Relaxed crystal structures

Mg2NI (I-42d), relaxed in r2SCAN:
{"group": "I-42d", "cell": {"a": 5.982, "c": 9.6}, "sites": [["Mg", "8d", 0.099, 0.25, 0.125], ["N", "4a", 0, 0, 0], ["I", "4b", 0, 0, 0.5]]}

Mg2NCl (P4/nmm), relaxed in r2SCAN:
{"group": "P4/nmm", "origin": 2, "cell": {"a": 3.879, "c": 8.685}, "sites": [["Mg", "2a", 0.75, 0.25, 0], ["Mg", "2c", 0.25, 0.25, 0.3157], ["N", "2c", 0.25, 0.25, 0.0961], ["Cl", "2c", 0.25, 0.25, 0.6105]]}

Mg2NBr (P4/nmm), relaxed in r2SCAN:
{"group": "P4/nmm", "origin": 2, "cell": {"a": 3.92, "c": 9.22}, "sites": [["Mg", "2a", 0.75, 0.25, 0], ["Mg", "2c", 0.25, 0.25, 0.2955], ["N", "2c", 0.25, 0.25, 0.0883], ["Br", "2c", 0.25, 0.25, 0.6204]]}

Mg4N2S (P2/m), relaxed in r2SCAN:
{"group": "P2/m", "cell": {"a": 5.481, "b": 3.321, "c": 6.127, "beta": 105.11}, "sites": [["Mg", "2m", 0.7043, 0, 0.1654], ["Mg", "2n", 0.2338, 0.5, 0.1807], ["N", "1a", 0, 0, 0], ["N", "1e", 0.5, 0.5, 0], ["S", "1g", 0.5, 0, 0.5]]}

Mg2NCl (R-3m), relaxed in r2SCAN:
{"group": "R-3m", "cell": {"a": 3.338, "c": 19.898}, "sites": [["Mg", "6c", 0, 0, 0.1171], ["N", "3b", 0, 0, 0.5], ["Cl", "3a", 0, 0, 0]]}

Mg2NCl (R-3m), relaxed in HSE06:
{"group": "R-3m", "cell": {"a": 3.289, "c": 17.832}, "sites": [["Mg", "6c", 0, 0, 0.2773], ["N", "3a", 0, 0, 0], ["Cl", "3b", 0, 0, 0.5]]}

Mg2NCl (I-42d), relaxed in HSE06:
{"group": "I-42d", "cell": {"a": 5.404, "c": 9.697}, "sites": [["Mg", "8d", 0.1479, 0.25, 0.125], ["N", "4a", 0, 0, 0], ["Cl", "4b", 0, 0, 0.5]]}

Mg2NBr (P-3m1), relaxed in r2SCAN:
{"group": "P-3m1", "cell": {"a": 3.455, "c": 14.174}, "sites": [["Mg", "1a", 0, 0, 0], ["Mg", "1b", 0, 0, 0.5], ["Mg", "2d", "1/3", "2/3", 0.8628], ["N", "2d", "1/3", "2/3", 0.0958], ["Br", "2d", "1/3", "2/3", 0.6152]]}

Mg4(CN2)N2 (P2/m), relaxed in r2SCAN:
{"group": "P2/m", "cell": {"a": 5.475, "b": 3.236, "c": 7.616, "beta": 103.27}, "sites": [["Mg", "2m", 0.6925, 0, 0.1344], ["Mg", "2n", 0.2318, 0.5, 0.1446], ["N", "1a", 0, 0, 0], ["N", "1e", 0.5, 0.5, 0], ["C", "1g", 0.5, 0, 0.5], ["N", "2m", 0.4599, 0, 0.3347]]}
